Relaxed structures: Fm-3m Ir2P(110) on Pm-3m RbCaF3(110)

4 cells of Ir2P(110) on 3 of RbCaF3(110), with [1-10] along [1-11]; the film is strained by −1.7% and −1.7% in the plane and +1.9% along its normal. The learned potential PET-MAD placed the film on the substrate, for up to three pairs of terminations. DFT then relaxed up to 6 Å on each side of the interface, with the rest of the substrate held and the rest of the film rigid, and the same atoms of each slab alone.

The interface (18 Ca, 54 F, 48 Ir, 24 P and 18 Rb atoms), relaxed in r2SCAN+rVV10:
162
Lattice="4.4376 6.2758 0 -8.8753 6.2758 0 0 0 43.2" pbc="T T F"
F -2.216 1.978 6.741
F -6.654 8.254 6.741
F -2.216 8.254 6.741
F -4.434 5.999 7.64
F 0.004 5.999 7.64
F -4.434 12.275 7.64
Rb 0.003 3.101 7.847
Ca -6.652 6.368 7.764
Ca -2.214 6.368 7.764
Ca 2.224 6.368 7.764
Rb -4.435 9.377 7.847
Rb 0.003 9.377 7.847
F -2.219 4.557 9.127
F 2.219 4.557 9.127
F -2.219 10.833 9.127
F -6.662 7.575 9.575
F -2.224 7.575 9.575
F 2.213 7.575 9.575
Ca -2.217 3.124 10.864
F -4.436 3.17 10.886
F 0.002 3.17 10.886
Ca -6.654 9.4 10.864
F -4.436 9.446 10.886
Ca -2.217 9.4 10.864
Rb -4.436 6.248 10.958
Rb 0.001 6.248 10.958
Rb -4.437 12.524 10.958
F -2.219 1.569 12.456
F -6.656 4.707 12.456
F -2.219 4.707 12.456
F 2.219 4.707 12.456
F -6.656 7.845 12.456
F -2.219 7.845 12.456
F 0 0 14.025
Rb -4.438 3.138 14.025
Rb 0 3.138 14.025
Ca -6.656 6.276 14.025
F -4.438 6.276 14.025
Ca -2.219 6.276 14.025
F 0 6.276 14.025
Ca 2.219 6.276 14.025
Rb -4.438 9.414 14.025
F -2.219 1.569 15.594
F -6.657 4.707 15.594
F -2.219 4.707 15.594
F 2.219 4.707 15.594
F -6.656 7.845 15.594
F -2.219 7.845 15.594
Rb 0 0 17.163
F -4.438 3.138 17.163
Ca -2.219 3.138 17.163
F 0 3.138 17.163
Ca 2.219 3.138 17.163
Rb -4.438 6.276 17.163
Rb 0 6.276 17.163
F -4.438 9.414 17.163
Ca -2.219 9.414 17.163
F -2.219 1.569 18.732
F -6.656 4.707 18.732
F -2.219 4.707 18.732
F 2.219 4.707 18.732
F -6.656 7.845 18.732
F -2.219 7.845 18.732
F -0.005 0.06 20.228
Rb -4.47 9.402 20.25
Rb 0.023 3.178 20.283
Ca -6.663 6.266 20.268
F -4.441 6.303 20.259
Ca -2.212 6.254 20.298
F 0.012 6.267 20.265
Ca 2.22 6.288 20.318
Rb 0.011 9.388 20.286
F -2.227 4.503 21.671
F -2.254 10.832 21.712
F 2.26 4.602 21.769
F -6.693 7.798 21.906
F -2.064 7.667 21.993
F 2.189 7.76 22.076
Rb 0.086 0.252 23.102
Rb -4.628 6.159 23.134
F -4.416 8.949 23.093
F -4.451 3.178 23.241
F 0.027 3.219 23.224
Rb 0.041 6.238 23.294
Ca -2.26 9.37 23.39
Ca -2.232 3.279 23.494
Ca -6.558 9.438 23.455
F -2.398 5.381 24.365
F 3.134 4.902 24.504
F -2.726 11.204 24.533
Ir -3.019 5.473 26.468
Ir 3.624 5.526 26.531
Ir -3.121 10.238 26.493
P -0.852 1.605 26.562
Ir 1.389 2.399 26.566
P -5.247 4.755 26.621
P 1.312 4.77 26.618
Ir -5.29 7.138 26.613
Ir 1.363 7.132 26.613
P -3.059 7.884 26.572
Ir -0.84 8.679 26.611
Ir -0.864 3.916 26.669
Ir 0.2 0.822 28.523
Ir 2.457 4.01 28.547
Ir -6.429 5.55 28.525
Ir -2.009 7.099 28.538
Ir -4.171 8.732 28.532
P -4.196 11.047 28.512
Ir -1.996 2.405 28.591
Ir -4.181 4.036 28.565
P -1.985 4.771 28.556
Ir 0.235 5.567 28.569
P -6.43 7.919 28.553
P 0.227 7.921 28.575
P -0.877 1.631 30.539
Ir 1.335 2.416 30.522
Ir -0.892 4 30.548
P -5.317 4.782 30.542
P 1.341 4.773 30.547
Ir 3.565 5.551 30.544
Ir -5.322 7.139 30.518
P -3.106 7.925 30.53
Ir -0.879 8.696 30.521
Ir -3.095 10.282 30.543
Ir -3.091 5.573 30.561
Ir 1.331 7.126 30.56
Ir 0.224 0.859 32.539
Ir -1.984 2.42 32.539
Ir -4.213 3.997 32.539
Ir 2.443 3.997 32.539
P -1.989 4.779 32.526
Ir -6.422 5.558 32.539
Ir 0.235 5.558 32.539
Ir -1.994 7.135 32.539
P -6.426 7.917 32.526
P 0.23 7.917 32.526
Ir -4.203 8.696 32.539
P -4.208 11.054 32.526
P -0.878 1.639 34.541
Ir 1.348 2.417 34.507
Ir -0.885 3.997 34.51
P -5.316 4.777 34.541
P 1.341 4.777 34.541
Ir -3.089 5.555 34.507
Ir 3.567 5.555 34.507
Ir -5.323 7.134 34.51
Ir 1.333 7.134 34.51
P -3.097 7.915 34.541
Ir -0.871 8.693 34.507
Ir -3.104 10.272 34.51
Ir 0.206 0.874 36.468
Ir -1.96 2.402 36.472
Ir -4.232 4.012 36.468
Ir 2.425 4.012 36.468
P -1.987 4.778 36.496
Ir -6.397 5.54 36.472
Ir 0.259 5.54 36.472
Ir -2.013 7.15 36.468
P -6.425 7.915 36.496
P 0.231 7.916 36.496
Ir -4.178 8.677 36.472
P -4.206 11.053 36.496

The strained slab of Fm-3m Ir2P(110) alone (48 Ir and 24 P atoms), relaxed in r2SCAN+rVV10:
72
Lattice="4.4376 6.2758 0 -8.8753 6.2758 0 0 0 23.04" pbc="T T F"
P -0.868 1.645 6.533
P -5.306 4.783 6.533
P 1.35 4.783 6.533
P -3.087 7.921 6.533
Ir 1.37 2.416 6.574
Ir -0.888 4.012 6.576
Ir -3.068 5.554 6.574
Ir 3.589 5.553 6.574
Ir -5.325 7.15 6.576
Ir 1.332 7.15 6.576
Ir -0.848 8.692 6.574
Ir -3.106 10.288 6.576
Ir 0.235 0.865 8.525
Ir -1.972 2.425 8.527
Ir -4.202 4.003 8.525
Ir 2.454 4.003 8.525
P -1.978 4.783 8.539
Ir -6.41 5.563 8.526
Ir 0.247 5.563 8.526
Ir -1.983 7.141 8.525
P -6.416 7.921 8.539
P 0.241 7.921 8.539
Ir -4.191 8.701 8.527
P -4.197 11.059 8.539
P -0.869 1.646 10.513
Ir 1.354 2.427 10.516
Ir -0.874 4.003 10.517
P -5.307 4.783 10.513
P 1.35 4.784 10.513
Ir -3.083 5.565 10.516
Ir 3.574 5.565 10.516
Ir -5.312 7.14 10.517
Ir 1.344 7.14 10.517
P -3.088 7.922 10.513
Ir -0.864 8.703 10.516
Ir -3.093 10.278 10.517
Ir 0.235 0.865 12.514
Ir -1.974 2.426 12.514
Ir -4.203 4.003 12.514
Ir 2.454 4.003 12.514
P -1.978 4.785 12.501
Ir -6.411 5.564 12.514
Ir 0.245 5.564 12.514
Ir -1.984 7.141 12.514
P -6.416 7.923 12.501
P 0.241 7.923 12.501
Ir -4.193 8.702 12.514
P -4.197 11.06 12.501
P -0.868 1.646 14.517
Ir 1.359 2.424 14.482
Ir -0.875 4.003 14.485
P -5.305 4.784 14.517
P 1.351 4.784 14.517
Ir -3.079 5.561 14.482
Ir 3.577 5.562 14.482
Ir -5.312 7.141 14.485
Ir 1.344 7.141 14.485
P -3.087 7.921 14.517
Ir -0.86 8.699 14.482
Ir -3.094 10.278 14.485
Ir 0.216 0.88 16.443
Ir -1.949 2.408 16.447
Ir -4.221 4.018 16.443
Ir 2.435 4.018 16.443
Ir -6.387 5.546 16.447
Ir 0.27 5.546 16.447
Ir -2.002 7.156 16.443
Ir -4.168 8.684 16.447
P -1.977 4.784 16.471
P -6.415 7.922 16.471
P 0.242 7.922 16.471
P -4.196 11.06 16.471
